Relaxed structures: amorphous Fe74P21Ga5

A learned potential made each cell by melting and quenching, and DFT then relaxed it at 0 K.

A cell of the glass, with its volume free (74 Fe, 5 Ga and 21 P atoms), relaxed in r2SCAN:
100
Lattice="10.6343 0 0 0 10.6343 0 0 0 10.6343" pbc="T T T"
Fe 6.282 3.201 0.084
P 8.471 9.622 0.209
P 5.388 8.196 0.346
P 9.899 3.474 0.462
P 2.992 2.013 0.63
Fe 5.641 5.851 0.596
Fe 7.207 0.856 0.734
Fe 7.624 7.46 0.684
Fe 4.29 10.461 0.936
Fe 8.017 4.636 0.973
Fe 10.019 8.116 1.18
Fe 9.949 0.283 1.449
Fe 1.66 6.615 1.403
Fe 0.877 2.188 1.471
Fe 3.512 8.233 1.695
Fe 1.484 9.798 1.806
Fe 4.895 1.973 1.923
Fe 2.513 3.967 1.941
Fe 10.621 4.968 1.981
P 7.159 2.673 2.22
P 6.87 6.064 2.394
Fe 5.496 4.19 2.51
Fe 5.849 8.087 2.533
Fe 8.023 9.329 2.48
P 6.084 10.586 2.547
Fe 9.415 2.842 2.638
Ga 3.772 5.934 2.596
Fe 2.741 1.477 2.935
P 0.29 7.18 3.027
Fe 8.661 7.028 3.229
Fe 4.074 10.042 3.393
Fe 7.823 4.449 3.538
Fe 8.328 0.804 3.551
Fe 10.278 9.323 3.555
Fe 0.205 0.998 3.756
Fe 1 3.284 3.875
Fe 2.208 7.96 3.944
Fe 3.594 3.66 4.046
P 1.966 10.208 4.05
P 9.871 4.957 4.084
Fe 1.662 5.561 4.147
P 4.482 7.851 4.276
Fe 5.348 1.503 4.418
Fe 5.887 5.953 4.454
Fe 6.231 9.442 4.52
Fe 9.127 2.887 5.152
Fe 10.313 7.293 5.249
Fe 8.513 8.938 5.229
Fe 3.062 1.278 5.41
P 7.012 3.938 5.544
Fe 8.269 5.965 5.499
P 7.298 0.451 5.584
P 0.606 2.024 5.767
Ga 3.715 5.591 5.77
Fe 3.432 9.189 5.912
Fe 0.934 9.65 5.898
Fe 4.923 3.375 5.99
Fe 0.074 4.718 6.09
Fe 9.506 0.476 6.169
Fe 2.243 3.543 6.243
Fe 5.755 7.759 6.2
Ga 1.707 7.088 6.484
Fe 5.44 0.898 6.978
Fe 5.977 5.492 7.008
Fe 7.671 2.073 7.097
P 7.755 7.093 7.346
Fe 7.333 9.528 7.344
Fe 8.392 4.435 7.419
Fe 9.952 8.828 7.374
P 3.734 2.34 7.607
Fe 10.169 2.638 7.699
P 4.982 9.31 7.713
Fe 3.205 0.144 7.846
Fe 9.931 6.366 7.757
Fe 3.828 7.125 7.853
Ga 0.693 0.386 7.99
P 0.987 4.5 8.136
Fe 3.286 4.648 8.156
Fe 1.834 8.83 8.239
Fe 5.83 3.367 8.315
Fe 8.822 0.309 8.785
Fe 6.02 7.517 8.896
P 6.767 1.4 9.114
Fe 1.976 2.482 9.064
P 5.159 5.4 9.129
Fe 1.366 6.576 9.115
Fe 8.595 8.087 9.209
Fe 8.375 3.034 9.444
Fe 7.492 5.511 9.383
Fe 3.848 9.073 9.625
Fe 4.579 1.376 9.705
Fe 6.42 9.829 9.705
Fe 10.573 9.495 9.871
Fe 10.467 1.597 9.968
Fe 1.998 0.189 10.248
Ga 9.783 6.096 10.339
Fe 3.452 6.486 10.334
Fe 1.425 4.443 10.463
Fe 3.973 3.953 10.552
P 1.842 8.387 10.555

A cell of the glass, with its volume free (74 Fe, 5 Ga and 21 P atoms), relaxed in r2SCAN:
100
Lattice="10.615 0 0 0 10.615 0 0 0 10.615" pbc="T T T"
Fe 0.861 2.54 0.006
Fe 3.299 7.925 0.103
Fe 2.172 4.615 0.23
P 1.42 6.734 0.152
Fe 7.42 0.267 0.267
P 9.337 2.997 0.487
Fe 6.23 5.445 0.514
Fe 9.903 7.282 0.544
Fe 3.514 0.103 0.838
P 5.434 7.523 1.047
Fe 9.889 0.757 1.231
Fe 3.198 2.488 1.206
Fe 10.517 4.943 1.327
Fe 1.026 9.088 1.315
Fe 3.991 5.689 1.441
P 1.504 0.898 1.694
Fe 8.882 9.123 1.754
Fe 5.661 1.509 1.873
P 6.445 3.685 1.871
Fe 7.683 7.008 1.916
Fe 6.256 9.354 2.023
Fe 8.129 2.322 2.072
Fe 1.669 6.444 2.291
P 2.21 4.205 2.43
Fe 3.752 8.338 2.466
P 7.771 0.297 2.612
P 4.484 10.479 2.887
Fe 4.379 3.696 3.11
Fe 10.038 7.281 3.196
Fe 8.601 4.449 3.27
Fe 10.447 10.248 3.344
Ga 10.119 2.389 3.436
Fe 6.144 5.357 3.448
P 1.648 8.348 3.425
Fe 2.388 10.381 3.397
Fe 2.046 2.272 3.649
Fe 0.497 4.59 3.852
Ga 3.846 6.274 3.929
Fe 5.812 7.794 3.907
Fe 6.622 2.763 4.031
Fe 8.072 8.991 4.04
P 7.969 6.598 4.141
Fe 4.314 1.594 4.422
Fe 6.183 10.564 4.455
Fe 8.371 1.141 4.628
Fe 1.239 6.69 4.873
Fe 2.693 4.387 5.011
Fe 9.655 5.654 5.362
Fe 3.295 8.487 5.392
Fe 0.958 9.164 5.408
P 2.773 0.223 5.472
Fe 0.581 0.965 5.518
P 9.528 10.129 5.544
P 0.929 3.096 5.586
Fe 7.28 4.681 5.584
Ga 4.96 3.735 5.691
Fe 9.469 7.93 5.797
Fe 9.279 3.276 5.958
P 5.51 8.744 5.955
Fe 6.551 1.803 6.223
Fe 7.239 7.096 6.209
Fe 2.887 2.207 6.549
P 2.675 6.272 6.522
Fe 4.929 6.423 6.523
Fe 7.482 9.875 6.491
Fe 4.685 0.091 6.948
Fe 0.794 4.852 6.912
Fe 8.875 1.198 7.09
Fe 0.796 7.463 7.21
Fe 2.059 10.319 7.534
Fe 3.494 4.352 7.609
Fe 8.772 5.376 7.564
Fe 10.323 9.873 7.737
Fe 0.656 1.799 7.898
Fe 6.054 4.7 7.886
Fe 3.659 8.3 7.873
P 7.626 2.966 7.983
Fe 5.042 2.471 8.105
Fe 6.201 8.605 8.091
P 7.049 6.599 8.48
Fe 9.139 7.695 8.518
Fe 6.588 0.771 8.566
P 8.094 9.848 8.74
P 1.487 3.876 8.818
Fe 2.582 6.159 8.833
Fe 9.697 3.539 8.877
Fe 0.073 5.876 9.087
Fe 2.925 2.082 9.275
Fe 1.105 8.429 9.325
Fe 4.948 6.686 9.376
Fe 9.297 1.208 9.466
P 3.014 9.79 9.477
Fe 1.078 0.273 9.918
Ga 4.484 4.192 9.93
Fe 5.214 9.467 10.024
P 5.09 1.338 10.242
Fe 9.693 9.496 10.202
Fe 7.004 2.971 10.271
Ga 8.501 5.453 10.314
Fe 7.385 8.118 10.383

A cell of the glass, with its volume free (74 Fe, 5 Ga and 21 P atoms), relaxed in r2SCAN:
100
Lattice="10.5982 0 0 0 10.5982 0 0 0 10.5982" pbc="T T T"
Fe 3.172 7.03 0.008
P 0.888 7.307 0.113
P 0.977 1.078 0.222
Fe 9.48 8.69 0.189
P 7.424 9.731 0.256
Fe 7.079 1.421 0.353
Fe 2.909 2.459 0.614
Fe 1.366 5.14 0.824
P 7.627 5.909 0.769
Fe 1.153 9.471 0.764
Fe 3.446 10.224 0.895
Fe 9.219 4.53 1.135
Fe 9.597 0.408 1.176
P 5.055 1.897 1.317
Ga 3.942 4.73 1.429
Fe 0.315 2.82 1.456
Fe 6.648 3.871 1.487
Fe 7.034 7.856 1.479
Fe 5.696 10.25 1.589
P 8.511 2.519 1.672
Fe 10.118 6.784 1.808
Ga 4.547 7.932 1.885
Fe 1.958 7.595 2.146
Fe 1.374 0.892 2.51
Fe 7.945 10.076 2.567
Fe 5.822 5.84 2.687
Fe 2.279 3.475 2.81
Fe 10.588 9.484 3.036
P 2.488 9.566 3.003
Fe 3.866 0.985 3.099
Fe 6.711 1.656 3.125
P 1.524 5.676 3.122
Fe 8.186 5.937 3.14
P 8.751 8.082 3.128
Fe 10.308 4.352 3.304
Fe 9.462 1.622 3.406
Fe 4.995 3.382 3.373
Fe 7.9 3.673 3.826
P 5.806 10.241 3.783
Fe 6.521 8.084 3.866
Fe 3.569 5.266 3.955
P 0.922 2.393 4.21
Fe 10.509 6.855 4.2
P 4.768 6.967 4.645
Fe 2.383 7.563 4.621
P 8.543 10.59 4.611
Fe 6.722 5.561 5.1
Fe 2.406 10.541 5.082
Fe 5.163 1.16 5.234
Ga 3.345 2.813 5.213
Fe 10.592 0.635 5.257
P 6.12 3.231 5.318
Fe 1.34 4.623 5.324
P 9.162 5.259 5.334
Fe 4.446 9.191 5.278
Fe 9.75 3.067 5.468
Fe 8.557 7.638 5.473
Ga 0.459 8.78 5.706
Fe 7.716 1.644 5.905
Fe 6.851 9.78 5.854
Fe 4.59 4.988 6.148
Fe 1.311 2.255 6.574
Fe 5.959 7.253 6.563
Fe 0.259 6.504 6.734
Fe 9.138 10.002 6.721
Fe 7.789 3.876 6.796
P 2.541 6.297 6.782
Fe 2.882 8.674 6.946
Fe 3.584 0.72 7.087
P 6.018 0.701 7.34
Fe 1.042 10.534 7.345
Fe 5.104 2.831 7.388
Fe 2.707 4.095 7.441
Fe 8.262 6.149 7.412
P 7.597 8.44 7.477
Ga 9.615 1.722 7.601
Fe 10.191 4.296 7.6
Fe 5.339 9.184 7.87
Fe 5.94 5.078 8.201
Fe 9.718 8.222 8.164
Fe 4.175 6.912 8.392
Fe 7.241 2.32 8.621
Fe 7.85 10.441 8.746
P 3.445 2.397 8.879
Fe 1.335 5.797 8.857
Fe 1.328 8.447 8.85
Fe 1.161 2.671 9.058
P 3.479 9.158 9.208
Fe 2.367 0.435 9.279
Fe 10.295 10.495 9.286
Fe 7.872 4.483 9.496
Fe 7.313 7.392 9.499
Fe 5.085 0.646 9.601
Fe 3.408 4.622 9.652
Fe 9.612 6.347 9.73
P 10.425 4.227 9.927
Fe 9.313 2.217 10.032
Fe 5.39 3.292 10.038
Fe 5.351 8.605 10.246
Fe 5.484 5.969 10.554

A cell of the glass, with its volume free (74 Fe, 5 Ga and 21 P atoms), relaxed in r2SCAN:
100
Lattice="10.6138 0 0 0 10.6138 0 0 0 10.6138" pbc="T T T"
Fe 7.645 10.358 0.107
P 1.223 2.145 0.232
Fe 3.365 9.801 0.25
Fe 0.142 7.022 0.282
P 8.533 3.477 0.585
P 1.036 9.258 0.649
Fe 3.393 1.553 0.693
Fe 2.436 5.757 0.682
Fe 8.667 5.74 0.949
Ga 8.673 8.202 0.958
Fe 9.905 0.124 1.129
Fe 6.543 4.574 1.243
Fe 5.707 8.795 1.194
Fe 5.702 1.712 1.398
Fe 4.802 6.412 1.585
Fe 4.251 3.963 1.739
Fe 2.625 7.947 1.742
Fe 10.259 2.555 1.839
Ga 7.962 1.556 2.13
Fe 1.918 3.403 2.082
Ga 0.281 5.391 2.162
Fe 1.601 0.529 2.258
Fe 6.974 6.928 2.53
Fe 0.268 8.909 2.717
Fe 8.074 9.693 2.718
Fe 4.189 10.193 2.672
P 3.979 1.852 2.833
P 3.048 5.606 3.005
Fe 8.131 4.45 3.142
Fe 9.385 7 3.205
Fe 6.051 3.088 3.475
P 6.047 8.928 3.501
Fe 6.219 0.63 3.626
Fe 9.782 0.664 3.595
Fe 4.166 7.692 3.672
P 2.382 9.276 3.662
Fe 5.419 5.363 3.807
P 9.822 2.937 3.957
Fe 1.485 7.084 4.032
Fe 3.521 3.581 4.105
Fe 1.25 1.965 4.274
Fe 1.121 4.508 4.348
P 9.497 9.108 4.447
Fe 3.256 0.702 4.616
P 7.719 6.076 4.743
Fe 7.854 2.31 4.839
Fe 7.615 8.212 4.911
Fe 0.81 10.149 5.064
Fe 3.173 5.854 5.429
Fe 9.307 4.514 5.47
Fe 5.296 9.926 5.492
Fe 9.909 6.906 5.608
Fe 5.551 7.043 5.621
Fe 5.495 2.048 5.765
Fe 3.121 8.835 5.803
P 4.738 4.285 5.937
Fe 6.977 4.388 6.086
P 7.327 0.548 6.186
Fe 9.652 1.48 6.286
Fe 2.93 2.886 6.29
P 0.626 3.082 6.278
P 1.449 7.379 6.307
Fe 1.132 5.204 6.689
P 3.891 0.747 6.78
Fe 9.439 9.172 6.808
Fe 1.658 0.936 6.871
Fe 6.996 9.025 6.987
Fe 8.108 6.453 7.242
P 4.909 8.428 7.306
Fe 7.703 2.562 7.521
Fe 1.204 9.27 7.514
Fe 9.689 4.235 7.819
Fe 3.147 7.036 7.773
Fe 3.292 4.603 7.898
Ga 5.665 5.916 7.89
P 10.433 0.401 8.128
Fe 5.82 0.71 8.06
Fe 5.32 3.269 8.055
Fe 10.456 7.267 8.093
Fe 8.19 0.198 8.382
Fe 3.423 9.72 8.404
Fe 1.071 2.845 8.519
P 8.14 8.385 8.804
Fe 3.393 1.712 8.862
Fe 7.383 4.549 9.132
Fe 1.37 5.572 9.081
Fe 6.014 9.119 9.268
P 9.402 5.788 9.43
Fe 1.508 0.248 9.649
Fe 1.849 8.059 9.58
Fe 10.025 9.335 9.615
Fe 9.547 1.97 9.651
Fe 7.065 2.075 9.959
Fe 4.735 5.246 9.997
Fe 2.786 3.744 10.144
Ga 4.165 7.573 10.122
P 5.258 0.319 10.313
P 5.034 3.085 10.331
Fe 6.716 6.8 10.327
Fe 0.131 4.18 10.581
